Relaxed structures from a DFT study of F on O's site in amorphous In-Zn oxide (In:Zn = 1:3)

They can include metastable forms and reference structures, such as a clean host or a free molecule. Learned potentials proposed many of the starting structures, and made any amorphous part.

A periodic cell (FIn18O80Zn54, charge +1), relaxed in r2SCAN:
153
Lattice="12.3963 0 0 0 12.3963 0 0 0 12.3963" pbc="T T T"
In 10.285 6.785 0.036
O 2.512 4.511 0.133
O 10.477 2.103 0.175
O 1.775 7.245 0.203
O 11.157 8.712 0.204
Zn 5.194 11.213 0.188
O 1.566 1.503 0.337
Zn 7.3 4.454 0.402
O 9.041 5.247 0.668
Zn 0.678 5.664 1.003
Zn 3.342 8.146 0.963
Zn 8.776 2.078 1.137
O 1.27 10.255 1.106
Zn 12.235 2.07 1.213
O 5.682 3.667 1.272
O 4.657 6.599 1.258
F 4.58 0.756 1.376
Zn 6.665 8.947 1.386
Zn 12.24 11.538 1.361
O 6.467 10.917 1.566
In 3.779 4.637 1.719
O 8.63 8.716 1.674
In 8.607 10.946 1.726
O 12.01 3.909 1.82
Zn 2.573 0.932 1.881
O 11.359 6.663 2.026
Zn 10.669 8.884 2.117
O 8.259 0.533 2.187
O 10.628 10.864 2.315
In 10.154 4.709 2.378
O 1.916 5.442 2.633
Zn 6.257 0.21 2.698
O 12.165 0.684 2.656
O 8.611 3.321 2.715
O 3.35 8.429 2.864
Zn 2.035 9.933 2.921
O 6.932 5.966 3.103
O 2.268 2.427 3.218
Zn 0.892 3.912 3.313
In 5.146 7.106 3.327
O 2.325 11.914 3.28
In 6.483 3.913 3.391
O 6.504 8.695 3.45
In 8.318 7.496 3.56
O 4.452 4.441 3.686
Zn 8.482 1.673 3.807
O 6.53 1.872 3.839
Zn 10.826 12.096 3.819
In 2.201 6.941 4.047
O 0.824 8.581 3.993
O 10.094 8.581 3.99
O 9.784 5.777 4.129
In 11.55 7.062 4.223
In 1.04 1.056 4.323
O 5.567 11.739 4.307
Zn 3.55 3.048 4.634
Zn 6.627 10.212 4.727
Zn 3.694 11.672 4.666
O 12.356 2.965 4.817
O 8.455 10.934 4.835
O 9.91 1.048 4.879
O 4.011 6.851 5.072
O 0.665 5.912 5.176
O 3.97 1.256 5.403
Zn 8.389 5.167 5.444
O 11.838 11.015 5.365
Zn 5.885 0.955 5.476
O 6.571 4.324 5.647
O 2.943 10.138 5.568
O 8.091 7.088 5.727
In 10.063 9.888 5.691
Zn 10.685 2.596 5.791
In 0.944 9.518 5.935
Zn 8.603 0.062 6.095
Zn 0.818 4.123 6.134
O 1.223 0.703 6.338
Zn 5.076 5.417 6.276
O 11.492 8.044 6.255
O 2.687 3.583 6.377
O 9.268 3.793 6.457
In 3.945 8.636 6.599
O 5.898 9.803 6.58
O 7.225 1.162 6.797
Zn 9.782 7.236 6.769
Zn 7.438 3.076 6.97
O 1.972 7.934 7.144
Zn 12.261 11.983 7.141
In 2.991 1.428 7.195
Zn 0.362 6.684 7.16
O 5.245 7.158 7.215
In 7.08 8.175 7.226
O 9.01 9.021 7.34
O 9.937 11.688 7.342
O 11.065 2.343 7.755
O 0.029 4.804 7.82
O 1.024 10.454 7.925
Zn 10.459 4.293 8.044
Zn 2.788 4.264 8.243
Zn 5.564 10.857 8.24
O 4.653 4.769 8.272
O 9.762 6.178 8.323
O 4.218 12.389 8.304
Zn 10.31 0.771 8.562
Zn 9.052 10.506 8.616
Zn 0.315 2.276 8.718
Zn 2.692 11.093 8.844
O 2.263 2.355 8.896
O 7.22 3.67 8.86
Zn 1.459 8.591 8.935
O 4.065 9.622 8.875
Zn 5.069 6.548 9.024
O 12.15 0.205 9.116
O 12.387 7.319 9.105
O 6.982 7.301 9.152
Zn 10.562 7.825 9.381
O 7.245 10.411 9.426
In 8.251 5.691 9.745
O 10.535 9.794 9.691
Zn 12.261 10.716 9.66
Zn 5.479 3.887 9.8
Zn 0.218 5.528 9.808
O 2.059 4.934 9.899
O 9.002 0.667 10.006
O 9.751 4.078 10.063
Zn 4.233 0.72 10.152
In 8.329 2.588 10.198
Zn 7.571 8.643 10.492
O 4.209 7.06 10.643
O 1.236 9.599 10.581
O 2.493 12.185 10.55
O 0.201 2.616 10.671
Zn 4.491 8.995 10.66
O 4.411 2.594 10.846
O 9.168 7.428 10.775
Zn 7.481 11.833 10.781
Zn 0.689 0.64 11.014
In 2.259 3.042 11.098
O 6.59 5.185 11.079
O 5.761 0.151 11.313
Zn 2.661 6.114 11.295
Zn 11.114 3.671 11.47
Zn 10.158 0.431 11.647
Zn 10.367 10.105 11.583
O 11.842 5.5 11.662
O 11.764 11.754 11.827
O 6.287 8.532 11.922
Zn 2.248 10.815 11.88
Zn 5.672 6.649 11.974
O 8.896 11.269 12.045
O 7.533 2.508 12.085
Zn 0.644 8.722 12.254
O 3.883 9.831 12.315
Zn 5.608 2.09 12.381

A periodic cell (FIn18O80Zn54, charge +1), relaxed in HSE06:
153
Lattice="12.3963 0 0 0 12.3963 0 0 0 12.3963" pbc="T T T"
In 10.297 6.774 0.027
O 2.549 4.5 0.137
O 10.476 2.103 0.178
O 1.777 7.243 0.199
O 11.149 8.697 0.198
Zn 5.204 11.22 0.187
O 1.562 1.511 0.35
Zn 7.308 4.462 0.396
O 9.044 5.271 0.684
Zn 0.673 5.681 1.018
Zn 3.339 8.145 0.968
Zn 8.772 2.087 1.139
O 1.266 10.246 1.11
Zn 12.227 2.072 1.232
O 5.685 3.69 1.272
O 4.671 6.609 1.267
F 4.581 0.77 1.37
Zn 6.675 8.956 1.383
Zn 12.235 11.528 1.366
O 6.48 10.922 1.559
In 3.792 4.66 1.724
O 8.624 8.733 1.692
In 8.61 10.956 1.704
O 11.994 3.914 1.839
Zn 2.574 0.944 1.894
O 11.359 6.67 2.03
Zn 10.65 8.878 2.115
O 8.267 0.531 2.183
O 10.615 10.859 2.31
In 10.148 4.723 2.379
O 1.926 5.448 2.63
Zn 6.267 0.208 2.703
O 12.168 0.673 2.67
O 8.609 3.338 2.708
O 3.345 8.423 2.866
Zn 2.034 9.932 2.926
O 6.92 5.972 3.132
O 2.253 2.424 3.234
Zn 0.888 3.921 3.317
In 5.146 7.122 3.33
O 2.323 11.918 3.288
In 6.47 3.917 3.385
O 6.502 8.692 3.453
In 8.308 7.498 3.567
O 4.446 4.419 3.679
Zn 8.483 1.688 3.794
O 6.531 1.883 3.824
Zn 10.82 12.088 3.821
In 2.2 6.941 4.043
O 0.827 8.57 4.006
O 10.086 8.565 3.994
O 9.781 5.787 4.119
In 11.548 7.062 4.221
In 1.036 1.064 4.324
O 5.566 11.741 4.305
Zn 3.54 3.038 4.641
Zn 6.627 10.218 4.732
Zn 3.691 11.675 4.674
O 12.36 2.961 4.827
O 9.904 1.051 4.87
O 8.461 10.923 4.854
O 0.663 5.907 5.147
O 4.007 6.85 5.056
O 3.969 1.251 5.422
Zn 8.38 5.161 5.423
O 11.824 10.981 5.371
Zn 5.885 0.966 5.46
O 6.57 4.317 5.64
O 2.941 10.124 5.566
O 8.081 7.084 5.727
In 10.057 9.868 5.681
Zn 10.686 2.587 5.798
In 0.946 9.513 5.933
Zn 8.621 0.058 6.099
Zn 0.819 4.129 6.135
O 11.482 8.022 6.245
O 1.222 0.682 6.323
Zn 5.087 5.418 6.279
O 2.68 3.57 6.385
O 9.274 3.803 6.451
In 3.938 8.628 6.588
O 5.891 9.786 6.581
O 7.233 1.167 6.773
Zn 9.768 7.228 6.765
Zn 7.451 3.077 6.972
O 1.968 7.937 7.128
Zn 12.253 11.97 7.136
In 2.972 1.418 7.192
Zn 0.354 6.688 7.153
O 5.237 7.166 7.205
In 7.075 8.171 7.215
O 9.003 9.018 7.32
O 9.952 11.696 7.353
O 11.068 2.347 7.762
O 0.026 4.816 7.813
O 1.02 10.445 7.921
Zn 10.458 4.297 8.037
Zn 5.55 10.844 8.237
Zn 2.803 4.241 8.257
O 4.657 4.774 8.277
O 9.756 6.182 8.327
O 4.202 12.388 8.3
Zn 10.314 0.774 8.573
Zn 9.063 10.493 8.602
Zn 0.315 2.258 8.735
O 2.268 2.341 8.894
O 7.231 3.66 8.869
Zn 1.444 8.596 8.921
O 4.056 9.619 8.878
Zn 2.689 11.094 8.852
Zn 5.077 6.552 9.017
O 12.155 0.206 9.118
O 6.991 7.298 9.132
O 12.389 7.318 9.107
Zn 10.564 7.821 9.384
O 7.255 10.411 9.418
In 8.258 5.7 9.745
O 10.536 9.79 9.693
Zn 12.261 10.719 9.662
Zn 5.49 3.886 9.796
Zn 0.23 5.53 9.802
O 2.062 4.921 9.91
O 9.003 0.698 10.015
Zn 4.227 0.718 10.15
O 9.746 4.088 10.072
In 8.335 2.606 10.214
Zn 7.57 8.638 10.48
O 4.212 7.056 10.639
O 1.233 9.598 10.579
O 2.49 12.181 10.562
O 0.217 2.618 10.682
Zn 4.48 8.99 10.663
O 4.405 2.597 10.84
O 9.171 7.417 10.779
Zn 7.488 11.842 10.761
Zn 0.699 0.642 11.03
In 2.261 3.049 11.107
O 6.606 5.199 11.074
O 5.763 0.144 11.298
Zn 2.675 6.101 11.305
Zn 11.119 3.669 11.47
Zn 10.163 0.432 11.647
Zn 10.374 10.103 11.584
O 11.845 5.499 11.665
O 11.765 11.754 11.829
O 6.295 8.537 11.917
Zn 2.249 10.795 11.877
Zn 5.673 6.662 11.966
O 8.9 11.271 12.036
O 7.53 2.519 12.085
Zn 0.64 8.72 12.254
O 3.891 9.833 12.317
Zn 5.6 2.113 12.375
